Relaxed structures: Fm-3m Ag(100) on Cc Cu2SiSe3(010)

15 cells of Ag(100) on 3 of Cu2SiSe3(010), with [01-3] along [100]; the film is strained by +3.2% and −2.3% in the plane and −0.5% along its normal. The learned potential PET-MAD placed the film on the substrate, for up to three pairs of terminations. DFT then relaxed up to 6 Å on each side of the interface, with the rest of the substrate held and the rest of the film rigid, and the same atoms of each slab alone.

The interface (Ag90Cu48Se72Si24), relaxed in r2SCAN+rVV10:
234
Lattice="6.6531 0 0 -0.3295 18.9499 0 0 0 48" pbc="T T F"
Se 4.475 5.409 6.947
Se -0.07 11.726 6.947
Se 2.038 18.042 6.947
Se 0.068 2.44 7.105
Se 2.176 8.757 7.105
Se 4.284 15.073 7.105
Si 4.844 3.396 7.801
Si 0.299 9.713 7.801
Si 2.407 16.029 7.801
Cu 0.564 0.263 7.952
Cu 2.671 6.58 7.952
Cu 4.779 12.896 7.952
Cu 5.365 6.154 9.046
Cu 0.82 12.471 9.046
Cu 2.927 18.788 9.046
Se 3.399 2.298 9.099
Se 5.507 8.614 9.099
Se 0.962 14.931 9.099
Cu 1.105 3.074 9.192
Cu 3.213 9.391 9.192
Cu 5.321 15.707 9.192
Se 1.075 5.5 9.318
Se 3.182 11.817 9.318
Se 5.29 18.133 9.318
Cu 4.363 3.161 11.107
Si 2.21 6.156 11.135
Cu 6.471 9.478 11.107
Si 4.318 12.473 11.135
Cu 1.926 15.794 11.107
Si -0.227 18.789 11.135
Se 0.008 2.242 11.215
Se 4.387 5.552 11.161
Se 2.116 8.559 11.215
Se -0.159 11.869 11.161
Se 4.224 14.876 11.215
Se 1.949 18.186 11.161
Se 3.349 2.386 13.129
Si 1.179 3.006 13.13
Se 1.055 5.404 13.059
Se 5.457 8.702 13.129
Si 3.287 9.323 13.13
Se 3.163 11.721 13.059
Se 0.912 15.019 13.129
Si 5.395 15.639 13.13
Se 5.271 18.038 13.059
Cu 5.435 6.314 13.154
Cu 0.89 12.631 13.154
Cu 2.998 18.948 13.154
Se 0.04 2.358 14.968
Cu 2.163 6.3 15.003
Se 2.147 8.675 14.968
Cu 4.271 12.616 15.003
Se 4.255 14.992 14.968
Cu -0.275 18.933 15.003
Cu 4.435 3.141 15.118
Cu -0.11 9.458 15.118
Cu 1.998 15.774 15.118
Se 4.42 5.517 15.153
Se -0.125 11.833 15.153
Se 1.983 18.15 15.153
Cu 1.054 3.156 16.966
Se 1.077 5.544 16.992
Si 5.56 6.164 16.991
Cu 3.162 9.473 16.966
Se 3.184 11.861 16.992
Si 1.014 12.481 16.991
Cu 5.27 15.789 16.966
Se 5.292 18.177 16.992
Si 3.122 18.797 16.991
Se 3.327 2.246 17.062
Se 5.435 8.563 17.062
Se 0.89 14.879 17.062
Se 4.381 5.404 18.902
Se -0.164 11.721 18.902
Se 1.944 18.038 18.902
Se 0.023 2.386 18.971
Si 4.506 3.006 18.973
Cu 2.108 6.314 18.997
Se 2.131 8.702 18.971
Si -0.04 9.323 18.973
Cu 4.216 12.631 18.997
Se 4.238 15.019 18.971
Si 2.068 15.639 18.973
Cu -0.329 18.948 18.997
Se 3.366 2.358 20.811
Cu 5.489 6.3 20.845
Se 5.474 8.675 20.811
Cu 0.944 12.616 20.845
Se 0.929 14.992 20.811
Cu 3.052 18.933 20.845
Cu 1.109 3.141 20.961
Se 1.094 5.517 20.996
Cu 3.217 9.458 20.961
Se 3.201 11.833 20.996
Cu 5.324 15.774 20.961
Se 5.309 18.15 20.996
Cu 4.381 3.156 22.809
Se 4.403 5.544 22.835
Si 2.233 6.164 22.834
Cu -0.164 9.473 22.809
Se -0.142 11.861 22.835
Si 4.341 12.481 22.834
Cu 1.944 15.789 22.809
Se 1.966 18.177 22.835
Si -0.204 18.797 22.834
Se 0.001 2.246 22.904
Se 2.109 8.563 22.904
Se 4.217 14.879 22.904
Se 1.045 5.392 24.733
Se 5.44 8.662 24.744
Se 3.165 11.729 24.74
Se 3.364 2.338 24.771
Si 1.208 2.999 24.821
Cu 5.434 6.286 24.843
Si 3.289 9.319 24.803
Cu 0.91 12.655 24.821
Se 0.913 15.033 24.816
Si 5.391 15.642 24.842
Se 5.263 18.049 24.752
Cu 2.969 18.904 24.881
Cu 0.142 0.016 26.624
Cu 4.537 3.194 26.638
Se 2.131 8.651 26.626
Cu -0.076 9.522 26.611
Se 0.128 2.403 26.721
Cu 2.183 6.263 26.654
Cu 4.311 12.646 26.658
Se 4.277 15.031 26.725
Se 4.41 5.522 26.812
Se -0.121 11.846 26.791
Cu 1.977 15.742 26.836
Se 2 18.107 26.889
Cu 3.52 9.58 28.312
Cu 5.625 15.978 28.52
Se 3.604 2.312 28.636
Cu 1.395 3.285 28.625
Se 5.609 8.591 28.575
Se 3.145 11.871 28.582
Se 5.304 18.339 28.644
Se 0.994 5.66 28.655
Si 3.303 0.002 28.793
Si 5.36 6.255 28.78
Si 0.86 12.332 28.806
Se 0.991 14.775 28.79
Ag 1.523 0.586 30.796
Ag 5.511 1.82 30.828
Ag 0.03 10.759 30.782
Ag 0.107 4.323 30.933
Ag 4.15 5.677 30.894
Ag 1.499 6.971 30.942
Ag 2.721 9.492 30.934
Ag 5.18 14.577 30.922
Ag 2.517 15.71 30.913
Ag -0.185 17.06 30.923
Ag 2.753 3.175 30.999
Ag 4.016 12.032 31.028
Ag 5.361 8.254 31.126
Ag 3.722 18.214 31.076
Ag 1.217 13.218 31.196
Ag 0.783 2.474 32.909
Ag 4.787 3.755 32.932
Ag 0.732 8.841 32.945
Ag 5.817 18.945 32.936
Ag 3.473 1.258 32.983
Ag 2.116 5.035 32.961
Ag 6.109 6.274 32.98
Ag 3.365 7.568 32.984
Ag 4.679 10.119 33.016
Ag 2.007 11.318 33.028
Ag 5.895 12.627 33.023
Ag 3.265 13.897 33.007
Ag 0.522 15.191 33.01
Ag 4.519 16.395 32.988
Ag 1.78 17.674 32.969
Ag 1.482 0.633 34.995
Ag 5.467 1.876 35.001
Ag 2.78 3.144 34.989
Ag 0.109 4.384 34.987
Ag 4.085 5.661 34.993
Ag 1.395 6.923 35.006
Ag 5.371 8.185 34.983
Ag 2.68 9.447 35.034
Ag 0.005 10.712 35.015
Ag 3.956 11.989 35.034
Ag 1.266 13.26 34.988
Ag 5.233 14.527 35.039
Ag 2.547 15.791 35.011
Ag -0.146 17.065 35.014
Ag 3.831 18.309 34.985
Ag 3.479 1.249 37.023
Ag 0.796 2.512 37.023
Ag 4.766 3.775 37.023
Ag 2.082 5.039 37.023
Ag 6.052 6.302 37.023
Ag 3.369 7.565 37.023
Ag 0.686 8.829 37.023
Ag 4.656 10.092 37.023
Ag 1.972 11.355 37.023
Ag 5.942 12.619 37.023
Ag 3.259 13.882 37.023
Ag 0.576 15.145 37.023
Ag 4.546 16.409 37.023
Ag 1.863 17.672 37.023
Ag 5.832 18.935 37.023
Ag 1.489 0.613 39.061
Ag 5.459 1.877 39.061
Ag 2.776 3.14 39.061
Ag 0.093 4.403 39.061
Ag 4.063 5.667 39.061
Ag 1.38 6.93 39.061
Ag 5.35 8.193 39.061
Ag 2.666 9.457 39.061
Ag -0.017 10.72 39.061
Ag 3.953 11.983 39.061
Ag 1.27 13.247 39.061
Ag 5.24 14.51 39.061
Ag 2.557 15.773 39.061
Ag -0.127 17.037 39.061
Ag 3.843 18.3 39.061
Ag 3.474 1.247 41.055
Ag 0.79 2.51 41.055
Ag 4.76 3.774 41.055
Ag 2.077 5.037 41.055
Ag 6.047 6.3 41.055
Ag 3.364 7.564 41.055
Ag 0.681 8.827 41.055
Ag 4.651 10.09 41.055
Ag 1.967 11.354 41.055
Ag 5.937 12.617 41.055
Ag 3.254 13.88 41.055
Ag 0.571 15.144 41.055
Ag 4.541 16.407 41.055
Ag 1.858 17.67 41.055
Ag 5.828 18.934 41.055

The strained slab of Fm-3m Ag(100) alone (Ag90), relaxed in r2SCAN+rVV10:
90
Lattice="6.6531 0 0 -0.3295 18.9499 0 0 0 24" pbc="T T F"
Ag 1.496 0.619 6.953
Ag 5.466 1.882 6.953
Ag 2.783 3.145 6.953
Ag 0.099 4.409 6.953
Ag 4.069 5.672 6.953
Ag 1.386 6.935 6.953
Ag 5.356 8.198 6.953
Ag 2.673 9.462 6.953
Ag -0.011 10.725 6.953
Ag 3.959 11.989 6.953
Ag 1.276 13.252 6.953
Ag 5.246 14.515 6.953
Ag 2.563 15.779 6.953
Ag -0.12 17.042 6.953
Ag 3.85 18.305 6.953
Ag 3.482 1.249 8.948
Ag 0.798 2.512 8.948
Ag 4.768 3.775 8.948
Ag 2.085 5.039 8.948
Ag 6.055 6.302 8.948
Ag 3.372 7.565 8.948
Ag 0.689 8.829 8.948
Ag 4.658 10.092 8.948
Ag 1.975 11.355 8.948
Ag 5.945 12.619 8.948
Ag 3.262 13.882 8.948
Ag 0.579 15.145 8.948
Ag 4.549 16.409 8.948
Ag 1.865 17.672 8.948
Ag 5.835 18.935 8.948
Ag 1.498 0.617 10.985
Ag 5.468 1.88 10.985
Ag 2.784 3.143 10.985
Ag 0.101 4.407 10.985
Ag 4.071 5.67 10.985
Ag 1.388 6.933 10.985
Ag 5.358 8.197 10.985
Ag 2.675 9.46 10.985
Ag -0.009 10.723 10.985
Ag 3.961 11.987 10.985
Ag 1.278 13.25 10.985
Ag 5.248 14.513 10.985
Ag 2.565 15.777 10.985
Ag -0.118 17.04 10.985
Ag 3.851 18.303 10.985
Ag 3.484 1.249 13.015
Ag 0.801 2.512 13.015
Ag 4.771 3.775 13.015
Ag 2.087 5.038 13.015
Ag 6.057 6.302 13.015
Ag 3.374 7.565 13.015
Ag 0.691 8.829 13.015
Ag 4.661 10.092 13.015
Ag 1.978 11.355 13.015
Ag 5.947 12.619 13.015
Ag 3.264 13.882 13.015
Ag 0.581 15.145 13.015
Ag 4.551 16.409 13.015
Ag 1.868 17.672 13.015
Ag 5.838 18.935 13.015
Ag 1.495 0.613 15.053
Ag 5.464 1.877 15.053
Ag 2.781 3.14 15.053
Ag 0.098 4.403 15.053
Ag 4.068 5.667 15.053
Ag 1.385 6.93 15.053
Ag 5.355 8.193 15.053
Ag 2.671 9.457 15.053
Ag -0.012 10.72 15.053
Ag 3.958 11.983 15.053
Ag 1.275 13.246 15.053
Ag 5.245 14.51 15.053
Ag 2.562 15.773 15.053
Ag -0.122 17.037 15.053
Ag 3.848 18.3 15.053
Ag 3.479 1.247 17.047
Ag 0.796 2.51 17.047
Ag 4.766 3.773 17.047
Ag 2.082 5.037 17.047
Ag 6.052 6.3 17.047
Ag 3.369 7.563 17.047
Ag 0.686 8.827 17.047
Ag 4.656 10.09 17.047
Ag 1.973 11.353 17.047
Ag 5.942 12.617 17.047
Ag 3.259 13.88 17.047
Ag 0.576 15.143 17.047
Ag 4.546 16.407 17.047
Ag 1.863 17.67 17.047
Ag 5.833 18.933 17.047
